Relaxed structures: amorphous Ga20Ge14Si12Se54

A learned potential made each cell by melting and quenching, and DFT then relaxed it at 0 K.

A cell of the glass, with its volume free (20 Ga, 14 Ge, 54 Se and 12 Si atoms), relaxed in r2SCAN+rVV10:
100
Lattice="13.8005 0 0 0 13.8005 0 0 0 13.8005" pbc="T T T"
Ga 11.335 7.126 0.026
Se 4.748 0.269 0.271
Se 8.918 7.637 0.297
Ga 3.473 8.012 0.308
Se 1.653 1.191 0.496
Ga 9.917 0.337 0.899
Se 13.034 3.455 0.887
Se 3.924 4.492 1.127
Ge 10.673 4.286 1.256
Ge 7.062 6.135 1.257
Se 6.777 9.742 1.702
Ga 6.684 13.501 1.773
Se 12.598 6.781 1.996
Se 7.176 2.286 2.106
Se 3.663 11.616 2.11
Se 0.177 10.593 2.16
Ge 4.307 6.768 2.311
Si 8.77 8.808 2.302
Ge 0.977 2.402 2.598
Si 5.17 3.24 2.711
Se 10.459 10.241 2.71
Ga 12.422 8.891 3.054
Se 9.262 13.435 3.051
Ge 5.946 11.573 3.158
Se 12.937 0.73 3.304
Ge 8.411 5.205 3.278
Se 1.99 6.279 3.335
Ga 2.276 10.169 3.456
Ge 10.112 3.357 3.65
Se 3.829 1.73 3.754
Ga 13.571 12.326 3.872
Se 8.856 7.423 4.125
Se 5.735 4.684 4.422
Si 2.029 8.076 4.617
Ga 9.548 1.237 4.904
Se 12.1 4.081 5.024
Se 1.739 11.766 5.323
Se 13.599 8.399 5.41
Ge 6.006 10.499 5.491
Se 11.944 11.658 5.521
Ga 4.052 3.279 5.61
Ga 12.682 1.595 5.709
Se 8.263 11.685 5.783
Se 7.209 1.554 6.08
Se 1.2 1.285 6.276
Se 2.079 4.646 6.298
Si 13.767 10.628 6.347
Se 3.415 8.19 6.471
Se 4.846 12.488 6.587
Se 8.668 5.316 6.653
Ge 10.841 0.425 6.865
Si 6.956 13.121 6.878
Ga 10.953 4.529 7.121
Se 10.526 8.884 7.272
Si 3.165 6.194 7.612
Se 4.145 2.123 7.779
Ga 8.195 3.094 7.753
Ga 8.696 7.458 8.047
Ge 1.64 2.781 8.137
Se 6.797 9.002 8.095
Se 5.32 5.673 8.236
Se 10.443 2.478 8.331
Se 12.346 5.805 8.54
Ge 0.072 11.078 8.805
Si 10.265 10.238 9.08
Se 11.676 12.084 9.182
Se 7.478 12.872 9.189
Si 5.04 3.65 9.299
Si 7.892 10.516 9.423
Se 1.908 6.168 9.457
Se 7.102 2.94 9.831
Se 13.688 8.894 9.826
Se 3.693 9.833 9.962
Se 3.169 13.798 10.059
Se 8.784 6.451 10.218
Ga 2.103 11.713 10.246
Si 11.033 6.419 10.297
Ge 11.371 8.755 10.571
Ga 5.381 13.185 10.733
Ga 2.967 7.671 10.961
Se 3.814 3.363 11.2
Se 13.196 1.79 11.25
Ge 11.08 0.591 11.527
Se 7.378 10.017 11.581
Ge 5.155 10.97 11.731
Se 11.851 5.467 12.171
Se 5.005 7.222 12.151
Ga 0.288 9.392 12.267
Si 6.428 0.538 12.584
Ga 4.937 4.878 12.648
Se 1.457 11.449 12.626
Se 1.38 7.35 12.848
Se 7.333 4.808 12.894
Se 11.703 9.452 12.898
Se 9.905 2.406 13.447
Ga 7.461 2.502 13.418
Si 13.407 1.519 13.491
Se 8.091 12.876 13.553
Ga 3.625 10.396 13.657
Se 12.053 13.377 13.714

A cell of the glass, with its volume free (20 Ga, 14 Ge, 54 Se and 12 Si atoms), relaxed in r2SCAN+rVV10:
100
Lattice="13.897 0 0 0 13.897 0 0 0 13.897" pbc="T T T"
Ge 10.411 0.271 0.141
Se 7.27 4.31 0.092
Ga 2.092 12.349 0.118
Se 13.813 2.765 0.383
Se 8.078 0.741 0.517
Se 12.103 8.58 0.452
Ga 11.309 2.469 0.698
Se 3.492 0.262 0.917
Si 0.402 8.063 0.857
Se 0.285 5.804 1.397
Se 2.805 10.659 1.746
Si 8.221 8.334 1.776
Se 6.177 9.269 1.826
Se 10.762 12.934 2.185
Se 4.443 5.763 2.301
Se 10.563 3.617 2.612
Si 11.664 9.061 2.633
Se 5.618 2.399 2.716
Ga 5.012 0.125 2.845
Se 8.226 6.237 2.789
Se 9.526 9.878 2.814
Ga 1.146 9.165 2.86
Se 6.971 12.589 2.998
Ga 2.136 5.515 3.211
Se 13.12 10.542 3.512
Si 9.082 13.762 3.495
Se 1.701 3.062 3.557
Si 9.557 2.127 3.989
Se 11.833 7.162 4.028
Ga 6.227 5.118 4.063
Ga 7.351 2.944 4.455
Ge 2.181 7.61 4.544
Ga 9.512 6.806 4.723
Se 3.57 0.208 4.752
Se 13.008 0.604 4.827
Ge 3.94 2.674 4.816
Se 4.104 10.873 4.845
Ge 6.637 11.423 5.316
Si 0.353 2.411 5.409
Ge 4.535 8.268 5.44
Se 9.446 12.697 5.49
Si 11.292 1.987 5.643
Se 12.605 3.905 5.83
Ge 12.593 8.548 6.134
Se 5.364 5.739 6.24
Se 8.581 8.502 6.184
Se 0.611 6.864 6.313
Ga 5.515 13.496 6.27
Se 9.484 5.143 6.512
Se 0.933 11.643 6.515
Se 6.706 1.816 6.61
Ga 8.694 0.436 7.136
Ga 7.485 6.458 7.058
Ga 3.267 10.979 7.057
Se 1.777 2.121 7.183
Ga 10.639 7.417 7.41
Se 10.648 1.606 7.774
Se 11.467 11.432 7.829
Ga 1.761 13.687 7.834
Se 3.707 8.721 7.898
Se 4.055 12.926 8.294
Ga 1.521 7.781 8.396
Si 13.679 11.281 8.51
Se 6.864 10.094 8.72
Se 7.522 13.539 9.118
Se 6.949 6.243 9.393
Se 13.859 9.237 9.488
Se 11.7 4.732 9.665
Se 1.115 5.7 9.695
Se 10.187 8.355 9.828
Si 10.462 10.74 9.756
Si 8.227 11.539 9.842
Se 0.52 13.001 9.767
Ge 7.738 8.32 10.004
Se 8.663 2.914 10.693
Se 12.105 1.319 10.983
Se 2.088 2.073 11.248
Si 10.905 3.298 11.166
Ge 12.973 6.243 11.266
Se 11.664 11.282 11.595
Se 5.451 1.134 11.69
Ga 2.131 4.681 11.706
Se 4.507 4.835 11.728
Ge 10.314 13.356 11.652
Ge 8.583 5.295 12.07
Se 7.737 11.395 12.132
Se 3.431 11.59 12.088
Ge 7.238 9.023 12.295
Ga 0.198 1.183 12.489
Ga 7.411 2.176 12.676
Se 1.453 8.225 12.75
Ge 3.867 2.516 13.084
Se 10.817 4.467 13.141
Si 0.229 4.815 13.153
Ge 5.358 12.955 13.315
Se 8.993 7.93 13.543
Ga 3.318 9.568 13.503
Ge 5.36 8.25 13.689
Se 13.786 13.021 13.662
Ga 5.301 5.767 13.832

A cell of the glass, with its volume free (20 Ga, 14 Ge, 54 Se and 12 Si atoms), relaxed in r2SCAN+rVV10:
100
Lattice="13.8445 0 0 0 13.8445 0 0 0 13.8445" pbc="T T T"
Se 4.345 6.421 0.024
Ga 1.331 11.586 0.184
Se 4.538 2.915 0.391
Se 13.245 9.513 0.631
Si 3.208 1.168 1.018
Ga 0.914 4.581 0.993
Ga 9.524 6.07 1.138
Se 10.246 2.27 1.211
Se 3.204 9.63 1.231
Se 9.064 8.476 1.343
Ge 5.042 13.464 1.612
Ga 3.244 7.328 1.947
Ge 13.814 13.233 1.948
Se 9.773 12.291 1.958
Ga 11.475 0.253 2.204
Se 11.464 5.392 2.324
Se 7.588 5.051 2.383
Ge 11.421 10.143 2.401
Se 0.99 6.573 2.461
Ge 6.823 8.339 2.482
Se 6.617 10.77 2.465
Se 13.796 3.02 2.602
Ge 1.624 1.09 2.864
Ge 6.454 1.449 2.878
Si 4.376 10.532 2.973
Ge 8.696 2.795 3.223
Se 3.635 12.615 3.516
Se 13.382 11.428 3.594
Se 4.876 2.864 4.126
Se 4.214 6.733 4.18
Ga 9.374 12.806 4.242
Ge 1.697 3.054 4.385
Si 8.375 5.829 4.438
Si 10.737 5.861 4.408
Ga 2.034 5.603 4.489
Se 11.118 0.601 4.718
Se 11.702 7.928 4.711
Se 7.088 13.544 4.7
Ga 3.95 9.129 4.849
Se 7.687 7.984 4.925
Se 1.717 9.641 5.526
Ga 12.237 12.366 5.534
Ga 9.86 8.871 5.804
Se 11.452 4.426 6.04
Se 7.382 4.479 5.957
Se 9.98 11.281 6.048
Se 0.364 2.423 6.308
Ga 4.894 2.176 6.359
Se 5.522 10.067 6.434
Se 0.837 5.997 6.546
Se 3.361 0.208 6.708
Ge 7.059 0.919 6.793
Ga 9.394 3.885 7.064
Si 1.508 8.073 7.081
Se 13.76 12.676 7.304
Se 9.334 1.384 7.623
Si 2.085 1.963 7.691
Se 3.693 3.577 7.884
Se 9.775 7.698 7.993
Se 13.314 8.909 7.995
Se 6.686 12.674 8.11
Si 4.489 9.666 8.351
Se 3.294 7.72 8.474
Ga 4.351 13.254 8.773
Ga 13.034 11.211 9.046
Se 8.915 4.817 9.234
Ga 11.965 7.31 9.157
Se 2.996 11.304 9.167
Se 10.872 12.242 9.325
Se 1.017 1.213 9.541
Se 12.711 4.998 9.519
Si 8.572 1.431 9.895
Ga 9.099 8.895 10.045
Ge 7.015 3.425 10.095
Se 5.976 9.652 10.051
Si 7.734 13.022 10.187
Se 4.769 1.101 10.512
Si 9.266 11.244 10.544
Ga 10.704 4.346 10.822
Se 10.54 1.812 11.136
Ga 2.463 1.917 11.288
Se 11.291 8.149 11.333
Se 0.141 11.29 11.283
Se 2.671 4.382 11.353
Ge 3.828 10.091 11.388
Ga 0.318 5.454 11.526
Se 7.931 7.329 11.589
Se 1.208 7.672 11.615
Si 6.054 13.384 11.772
Ge 13.314 9.193 12.139
Se 7.589 3.948 12.586
Ge 9.445 5.616 12.554
Se 9.595 10.959 12.762
Se 4.71 11.918 12.808
Ga 8.937 1.969 13.067
Se 1.609 0.862 13.21
Se 12.958 4.457 13.248
Ge 7.652 9.43 13.261
Se 7.349 0.249 13.503
Si 3.067 4.574 13.682

A cell of the glass, with its volume free (20 Ga, 14 Ge, 54 Se and 12 Si atoms), relaxed in r2SCAN+rVV10:
100
Lattice="13.8327 0 0 0 13.8327 0 0 0 13.8327" pbc="T T T"
Se 11.777 3.109 0.04
Se 2.781 1.701 0.301
Ge 6.919 2.126 0.292
Se 8.66 5.487 0.273
Se 13.825 7.755 0.303
Ga 4.729 3.142 0.897
Ge 2.555 11.537 1.031
Se 4.481 10.139 1.079
Si 10.104 3.975 1.271
Se 9.81 8.913 1.424
Se 9.922 0.172 1.472
Se 13.686 13.674 1.627
Ga 12.073 1.579 1.822
Si 8.742 2.116 1.889
Ge 2.303 13.825 2.099
Si 0.778 8.543 2.317
Se 0.908 10.751 2.594
Se 0.577 4.561 2.672
Se 10.848 5.477 2.791
Se 6.125 7.572 2.822
Se 7.401 11.379 3.006
Si 4.368 9.023 3.067
Ga 8.022 8.987 3.085
Se 4.478 3.897 3.225
Se 2.623 7.475 3.201
Si 10.964 9.128 3.35
Ga 9.389 12.66 3.512
Se 12.913 7.973 3.733
Se 11.494 11.408 3.724
Se 4.867 13.651 3.738
Si 12.491 4.33 3.904
Si 7.947 2.099 4.085
Se 11.963 2.136 4.15
Ga 2.191 3.774 4.226
Ga 5.592 2.008 4.367
Ge 2.506 13.273 4.646
Se 8.364 4.211 4.89
Se 9.489 8.401 4.919
Se 4.291 10.228 4.974
Ge 6.147 11.899 5.178
Se 8.917 0.394 5.305
Se 1.807 1.723 5.394
Se 12.182 5.431 5.895
Ga 11.853 11.22 6.18
Se 2.429 5.121 6.292
Se 13.031 13.177 6.692
Se 5.455 2.438 6.79
Ga 10.989 2.783 6.842
Si 7.046 4.12 6.758
Se 12.576 9.13 6.887
Se 9.405 11.215 6.862
Se 6.537 6.321 7.134
Ga 0.205 4.888 7.304
Ga 2.918 2.881 7.404
Se 3.3 13.015 7.674
Se 13.373 2.825 8.266
Se 6.654 9.307 8.272
Ga 9.009 13.009 8.349
Se 10.041 7.185 8.353
Se 2.419 9.197 8.362
Ga 9.03 9.418 8.497
Se 8.396 3.75 8.574
Si 8.112 6.005 8.78
Ga 13.786 9.894 8.759
Ge 13.524 12.352 8.888
Ga 3.745 11.1 9.024
Se 10.302 0.959 9.09
Ge 1.64 13.828 9.298
Se 0.436 6.168 9.534
Se 6.873 13.065 9.487
Ge 1.682 2.525 9.593
Se 4.203 5.327 9.572
Ga 2.635 7.155 9.785
Si 6 10.87 9.75
Ge 11.739 13.295 10.343
Ge 13.115 8.198 10.395
Se 10.034 10.037 10.548
Se 4.532 2.18 10.741
Se 10.801 4.588 10.978
Se 7.445 6.43 10.992
Ga 10.924 7.065 10.968
Se 2.873 12.549 11.224
Si 3.678 4.21 11.496
Se 13.137 0.886 11.67
Ga 10.141 12.196 11.848
Se 6.345 10.483 11.929
Ga 7.717 12.518 11.903
Se 7.908 2.566 11.951
Si 8.785 4.67 11.986
Se 3.12 8.035 11.998
Ge 9.09 8.259 12.205
Ge 0.88 8.946 12.229
Ga 4.142 0.575 12.449
Se 1.605 4.403 12.354
Ge 1.28 11.382 12.78
Ga 13.234 12.881 13.179
Se 4.94 5.09 13.255
Se 11.472 11.356 13.613
Se 6.197 13.662 13.601
Ge 2.58 6.197 13.831

A cell of the glass, with its volume free (20 Ga, 14 Ge, 54 Se and 12 Si atoms), relaxed in r2SCAN+rVV10:
100
Lattice="13.8481 0 0 0 13.8481 0 0 0 13.8481" pbc="T T T"
Ga 8.654 8.803 0.121
Se 13.659 2.278 0.247
Se 6.144 8.582 0.379
Ga 10.551 11.451 0.397
Se 2.702 8.984 0.826
Ga 11.314 6.412 0.952
Se 13.779 5.887 1.062
Se 13.79 12.626 1.079
Se 10.165 4.199 1.272
Ge 9.547 13.806 1.378
Se 7.703 1.45 1.455
Si 6.142 6.534 1.463
Ge 12.497 10.444 1.844
Se 5.104 12.114 2.15
Se 4.1 5.787 2.25
Si 9.08 8.396 2.42
Ga 6.272 10.074 2.394
Si 3.215 7.802 2.796
Ge 1.267 10.185 2.758
Se 7.782 6.55 3.027
Se 11.155 7.678 2.999
Ga 13.382 13.712 3.118
Se 1.475 1.252 3.425
Se 11.055 0.4 3.53
Se 8.414 10.313 3.462
Se 5.032 2.202 3.645
Ga 7.472 1.828 3.758
Ga 3.482 11.045 3.754
Se 1.305 7.864 3.909
Se 4.829 8.904 4.049
Se 8.985 3.591 4.565
Se 12.785 3.893 4.778
Se 0.011 11.871 4.83
Si 0.871 2.725 5.032
Ga 11.04 2.281 5.056
Se 7.552 13.681 5.141
Ga 5.129 0.401 5.35
Se 2.3 4.462 5.402
Ga 4.535 3.582 5.576
Si 3.745 12.361 5.814
Se 5.987 5.427 5.905
Ga 1.511 12.956 6.505
Ge 7.904 4.274 6.713
Se 9.283 7.979 6.744
Ga 12.65 11.012 6.732
Se 13.055 8.584 6.843
Se 10.338 11.447 6.795
Se 0.672 1.422 6.932
Se 2.435 9.548 7.022
Ge 7.457 10.065 7.069
Se 10.589 1.543 7.345
Ga 3.195 6.463 7.349
Se 4.856 1.912 7.368
Ge 8.428 0.094 7.537
Se 5.106 11.888 7.677
Ge 7.201 2.275 7.943
Se 5.79 8.275 7.877
Si 11.175 7.986 8.07
Ge 8.869 6.024 8.195
Si 4.237 9.862 8.359
Se 0.029 12.241 8.439
Se 11.277 5.781 8.533
Ga 12.241 0.226 8.648
Ga 0.955 8.716 8.73
Ge 1.718 2.425 9.107
Si 10.046 11.066 9.052
Ga 5.128 5.894 9.158
Se 1.026 6.403 9.333
Se 7.912 10.561 9.455
Se 2.959 0.204 9.866
Se 11.298 9.335 9.923
Se 13.267 1.936 10.053
Se 10.527 13.068 10.118
Si 6.926 2.6 10.308
Ge 7.513 6.293 10.276
Si 3.616 9.719 10.638
Se 1.343 10.01 10.769
Se 4.846 3.344 10.887
Se 8.65 4.011 10.965
Se 6.709 0.416 11.092
Si 4.544 1.105 11.33
Se 4.117 7.541 11.362
Ge 1.822 6.812 11.589
Se 12.162 4.613 11.791
Se 4.941 11.156 11.787
Ge 1.914 13.204 12.027
Ga 13.681 0.633 12.118
Se 2.161 4.494 12.295
Ge 11.74 12.982 12.487
Se 9.919 7.023 12.806
Se 8.645 10.882 12.887
Se 10.15 0.999 12.959
Si 0.087 4.369 13.143
Ga 8.643 5.016 13.326
Se 3.645 0.709 13.385
Ga 11.394 2.992 13.447
Se 12.736 9.35 13.461
Ga 0.73 7.895 13.599
Se 6.329 4.926 13.735
Ge 3.43 11.849 13.677

A cell of the glass, with its volume free (20 Ga, 14 Ge, 54 Se and 12 Si atoms), relaxed in r2SCAN+rVV10:
100
Lattice="13.8502 0 0 0 13.8502 0 0 0 13.8502" pbc="T T T"
Si 11.908 9.65 0.542
Ge 5.755 4.102 0.601
Ge 13.625 4.099 0.685
Se 6.066 10.377 0.667
Ge 8.075 3.047 0.862
Se 2.204 6.38 1.119
Se 13.251 1.794 1.278
Se 9.604 6.711 1.272
Ga 5.52 8.103 1.389
Se 3.973 13.562 1.733
Se 6.963 1.233 2.137
Ga 4.24 11.269 2.096
Se 2.247 9.977 2.155
Si 3.308 7.962 2.292
Se 4.729 4.511 2.741
Se 9.223 11.803 2.709
Ga 1.307 1.819 2.793
Se 12.466 9.315 2.77
Ga 7.241 10.469 2.821
Se 12.653 5.091 2.914
Ga 11.338 7.096 2.905
Ge 1.985 13.303 3.091
Se 7.224 8.043 3.239
Si 2.387 4.018 3.358
Ge 1.087 6.155 3.414
Ga 8.498 0.036 3.627
Se 10.459 1.577 3.656
Ge 5.774 2.64 4.213
Se 7.855 4.394 4.345
Se 5.444 11.124 4.351
Se 3.578 7.397 4.541
Se 13.045 12.517 4.545
Ge 11.064 10.694 4.608
Se 13.831 2.464 4.944
Se 10.014 7.644 4.898
Ga 5.483 8.733 4.88
Si 9.456 2.958 5.241
Ga 12.182 0.771 5.283
Se 3.336 3.754 5.533
Se 2.903 13.594 5.637
Se 7.672 13.483 5.825
Ga 1.998 1.882 6.108
Se 11.191 4.095 6.13
Se 1.756 10.039 6.184
Ga 0.986 12.262 6.287
Se 13.558 6.879 6.519
Si 11.522 7.841 6.542
Si 8.244 1.619 6.747
Ge 7.402 4.882 6.833
Se 12.057 9.984 7.055
Se 6.27 8.522 7.18
Se 6.364 2.766 7.328
Se 11.574 0.231 7.595
Si 0.405 8.835 7.592
Ge 5.419 6.129 7.743
Ga 9.683 4.775 7.842
Se 1.049 2.708 8.251
Se 10.227 7.175 8.346
Se 2.483 7.706 8.456
Ga 9.562 1.219 8.654
Ga 4.446 9.211 8.678
Se 4.678 11.709 8.667
Se 0.811 12.596 8.745
Ga 13.481 0.84 8.978
Se 4.338 1.299 9.586
Ge 13.699 5.195 9.629
Se 9.921 3.371 9.825
Se 6.854 5.75 9.817
Se 13.453 9.058 9.919
Ga 2.993 13.023 9.906
Ge 8.703 13.17 10.04
Ge 11.918 6.946 10.13
Ge 2.445 2.667 10.282
Ga 6.593 11.797 10.25
Se 10.588 11.734 10.52
Ga 1.704 8.04 10.756
Ga 12.197 3.629 10.871
Si 4.967 8.687 10.929
Se 12.794 1.224 11.235
Ga 3.368 4.801 11.18
Se 7.033 9.635 11.188
Si 5.248 6.396 11.298
Se 9.967 7.196 11.515
Se 1.164 5.844 11.718
Ga 5.242 1.509 11.889
Se 3.127 9.378 12.147
Si 8.132 0.19 12.181
Se 7.558 2.434 12.154
Se 2.308 13.154 12.152
Ge 1.293 1.536 12.347
Se 5.978 13.129 12.503
Si 10.677 11.816 12.792
Se 3.894 3.114 13.205
Se 11.384 4.194 13.204
Si 11.011 6.468 13.374
Se 6.271 6.33 13.454
Se 12.945 7.733 13.6
Se 12.834 11.566 13.571
Se 9.824 13.784 13.671
Se 9.752 9.926 13.752
